Relaxed surfaces of BaIr2P2 (I4/mmm)

Miller indices refer to the conventional cell with roughly a = 3.9 Å, c = 12.6 Å. A slab's termination, or an adsorbate's site, needn't be the most stable one. Unless it was free, the lattice is the bulk crystal's, which may come from another functional.

A (001) slab (4 Ba, 8 Ir and 8 P atoms), relaxed in r2SCAN:
20
Lattice="5.5981 0 0 0 5.5981 0 0 0 28.5581" pbc="T T F"
Ba 0 0 8.284
P 2.799 0 9.792
P 0 2.799 9.792
Ir 1.412 1.412 11.089
Ir 4.186 1.412 11.089
Ir 1.412 4.186 11.089
Ir 4.186 4.186 11.089
P 0 0 12.3
P 2.799 2.799 12.431
Ba 2.799 0 14.279
Ba 0 2.799 14.279
P 0 0 16.128
P 2.799 2.799 16.258
Ir 1.387 1.387 17.469
Ir 4.211 1.387 17.469
Ir 1.387 4.211 17.469
Ir 4.211 4.211 17.469
P 2.799 0 18.766
P 0 2.799 18.766
Ba 2.799 2.799 20.274

A (001) slab (2 Ba, 4 Ir and 4 P atoms), relaxed in r2SCAN with the first 4 atoms held:
10
Lattice="3.9585 0 0 0 3.9585 0 0 0 26.6491" pbc="T T F"
Ba 0 0 12.37
P 1.979 1.979 14.279
Ir 1.979 0 15.56
Ir 0 1.979 15.56
P 0 0 7.867
Ir 1.979 0 9.144
Ir 0 1.979 9.144
P 1.979 1.979 10.384
P 0 0 16.864
Ba 1.979 1.979 18.459

A (105) slab (12 Ba, 24 Ir and 24 P atoms), relaxed in r2SCAN:
60
Lattice="7.917 0 0 -1.9792 11.774 0 0 0 28.668" pbc="T T F"
Ba 0.001 0.588 8.112
P 1.988 2.961 8.614
P 5.928 2.958 8.62
Ir 1.911 5.24 8.872
Ir 6.004 5.24 8.875
P 0 6.372 8.884
P 3.956 6.021 9.253
Ir 0 3.436 9.679
Ir 3.957 3.533 9.677
Ba 1.994 8.581 10.101
Ba 5.921 8.509 10.209
P -0.004 11.169 10.515
P 3.964 11.162 10.502
Ir 2.002 1.739 10.649
Ir 5.914 1.734 10.65
Ir 3.961 0.04 11.642
Ir -0.003 0.05 11.64
P -0.001 2.397 11.699
P 3.958 2.416 11.704
Ba 1.985 5.178 12.199
Ba 5.932 5.153 12.207
P 0 7.804 12.693
P 3.959 7.829 12.735
Ir -0.002 10.158 12.698
Ir 3.96 10.18 12.714
Ir 1.974 8.505 13.786
Ir 5.942 8.505 13.808
P 5.943 10.85 13.778
P 1.972 10.861 13.77
Ba 1.98 1.785 14.324
Ba 5.937 1.8 14.344
P -0.006 4.509 14.89
P 3.966 4.498 14.898
Ir -0.005 6.854 14.86
Ir 3.963 6.854 14.882
P 1.979 7.53 15.933
Ir 1.978 5.179 15.954
Ir 5.94 5.201 15.97
P 5.938 7.555 15.975
Ba 0.006 10.206 16.461
Ba 3.952 10.181 16.469
P 0.001 1.188 16.969
P 3.959 1.169 16.964
Ir 0.003 3.535 17.028
Ir 3.956 3.545 17.026
Ir 5.915 1.846 18.019
Ir 2.003 1.851 18.018
P 1.973 4.197 18.166
P 5.942 4.19 18.153
Ba 0.017 6.85 18.459
Ba 3.943 6.778 18.567
Ir 0 0.149 18.989
Ir 3.96 0.053 18.991
P 1.982 9.338 19.415
P 5.938 8.987 19.784
Ir -0.067 10.119 19.793
Ir 4.027 10.119 19.796
P 1.989 0.627 20.048
P 5.929 0.624 20.054
Ba -0.001 2.997 20.556
